Relaxed structures from a DFT study of interstitial H in amorphous Ga-Zn oxide (Ga:Zn = 2:1)

They can include metastable forms and reference structures, such as a clean host or a free molecule. Learned potentials proposed many of the starting structures, and made any amorphous part.

A periodic cell (Ga48O96Zn24), relaxed in r2SCAN:
168
Lattice="12.7882 0 0 0 12.7882 0 0 0 12.7882" pbc="T T T"
O 12.452 1.513 0.066
O 8.893 6.36 0.074
Ga 2.425 7.667 0.142
Ga 5.639 3.428 0.166
O 6.02 5.276 0.331
O 8.573 10.358 0.27
O 11.723 9.118 0.357
O 1.028 6.446 0.507
O 7.084 2.363 0.587
Zn 7.126 6.932 0.609
Zn 5.149 9.085 0.556
O 11.144 11.951 0.677
O 3.699 0.698 0.777
Ga 0.066 12.7 0.931
O 4.188 7.39 1.047
Ga 11.938 3.147 1.065
Zn 1.998 4.685 1.169
O 8.005 0.063 1.346
O 1.785 9.008 1.288
Ga 4.33 11.829 1.33
Zn 12.782 8.083 1.548
O 5.802 10.71 1.534
Zn 9.956 0.351 1.622
Ga 9.686 5.867 1.615
Ga 7.565 11.075 1.618
O 10.49 2.148 1.884
O 4.967 3.28 1.912
O 0.809 3.387 1.864
O 10.934 4.594 1.882
Ga 7.001 1.402 2.189
Ga 3.976 1.774 2.276
O 8.343 4.828 2.436
O 7.322 7.745 2.4
Zn 6.438 4.534 2.486
O 5.418 0.58 2.681
O 2.6 5.696 2.709
O 10.202 7.329 2.656
Zn 8.964 8.728 2.719
O 0.433 12.606 2.746
Ga 9.522 3.408 2.803
Ga 4.05 6.793 2.821
O 3.293 11.473 2.821
Zn 2.609 9.549 2.906
O 8.318 10.404 3.164
O 7.92 2.388 3.431
O 0.198 7.412 3.384
O 10.245 12.438 3.449
O 5.461 5.842 3.46
O 2.746 1.945 3.602
O 4.009 8.482 3.59
Zn 0.929 2.993 3.728
Ga 1.87 12.046 3.837
Ga 1.393 6.116 4.016
Ga 6.772 7.041 3.983
Ga 11.891 0.046 4.067
Ga 11.32 7.42 4.142
O 1.352 10.28 4.164
O 12.313 1.796 4.426
Ga 8.912 11.62 4.423
Zn 5.534 12.404 4.367
O 7.478 0.001 4.541
O 10.982 9.172 4.634
O 9.848 3.592 4.686
O 0.431 4.697 4.67
Ga 8.199 1.6 5.12
O 7.734 5.966 5.134
Ga 12.662 9.939 5.147
O 2.617 6.624 5.29
Ga 4.594 8.998 5.255
O 5.235 10.756 5.252
Ga 3.123 1.651 5.423
Ga 9.328 5.211 5.433
O 10.945 6.147 5.414
O 6.041 7.886 5.447
O 1.971 0.151 5.468
O 12.279 11.743 5.526
O 4.87 1.08 5.596
Ga 11.068 2.415 5.575
O 9.812 1.1 5.903
O 9.31 11.132 6.103
Zn 3.119 5.002 6.221
O 2.592 3.145 6.288
Ga 12.393 5.132 6.328
Zn 10.163 9.416 6.44
O 0.118 8.695 6.468
O 7.394 2.416 6.613
Zn 6.318 6.257 6.602
O 3.512 8.993 6.76
O 11.773 3.438 6.88
Zn 1.921 7.594 6.864
Ga 5.552 11.126 7.022
Ga 0.812 12.664 7.013
Ga 5.92 1.337 7.093
O 4.877 5.101 7.132
Ga 10.373 12.335 7.18
O 9.055 4.977 7.256
O 1.225 5.549 7.274
O 11.948 0.728 7.4
O 9.275 7.983 7.404
O 6.645 12.478 7.55
O 6.182 9.605 7.79
O 3.917 11.626 7.756
Ga 8.394 3.392 7.929
O 11.075 10.6 7.859
O 1.129 11.041 7.868
O 1.964 0.97 8.126
O 11.633 5.926 8.084
Ga 2.776 10.147 8.101
Zn 2.046 2.919 8.156
Ga 9.895 6.395 8.225
Ga 7.707 8.654 8.174
Ga 12.717 9.535 8.158
O 6.671 7.117 8.401
Zn 4.867 8.282 8.416
O 4.821 1.694 8.511
Ga 11.753 2.3 8.494
O 1.558 8.644 8.612
O 9.841 2.554 8.731
O 3.489 6.952 8.713
Ga 3.562 0.34 8.782
O 9.394 12.519 8.77
Ga 0.404 5.339 8.915
Ga 4.338 5.335 8.877
O 0.321 3.482 9.235
O 7.176 3.761 9.194
O 8.399 9.952 9.329
Zn 7.468 11.848 9.26
O 3.135 4.02 9.352
O 11.651 8.844 9.537
Ga 10.264 10.12 9.562
Zn 7.162 5.65 9.711
O 3.796 9.602 9.667
O 9.021 6.264 9.848
Ga 9.232 1.205 9.85
Zn 6.064 2.342 9.913
Ga 2.389 7.768 10.044
O 11.976 1.361 10.127
O 7.377 0.919 10.259
O 1.139 6.158 10.348
O 5.368 5.481 10.426
O 3.737 12.468 10.49
Ga 4.584 10.835 10.819
O 6.444 10.895 10.845
O 10.765 11.125 11.011
Ga 3.281 3.454 11.079
Ga 0.212 2.461 11.166
O 2.021 2.159 11.252
Zn 12.302 8.555 11.311
O 9.44 8.825 11.324
O 4.942 2.705 11.446
Ga 9.713 7.019 11.375
Zn 11.232 0.154 11.486
O 3.537 7.352 11.477
O 1.442 8.716 11.465
Ga 7.696 9.591 11.467
O 9.633 1.222 11.631
O 11.477 6.755 11.58
Zn 2.659 0.473 11.924
Ga 0.122 5.719 11.853
O 12.436 3.976 12.113
Ga 4.624 6.008 12.071
Zn 7.836 1.047 12.201
O 6.527 8.335 12.19
O 3.298 4.665 12.479
Zn 1.853 10.29 12.51
O 1.266 12.041 12.545
O 3.9 10.573 12.598
Ga 10.438 10.32 12.657
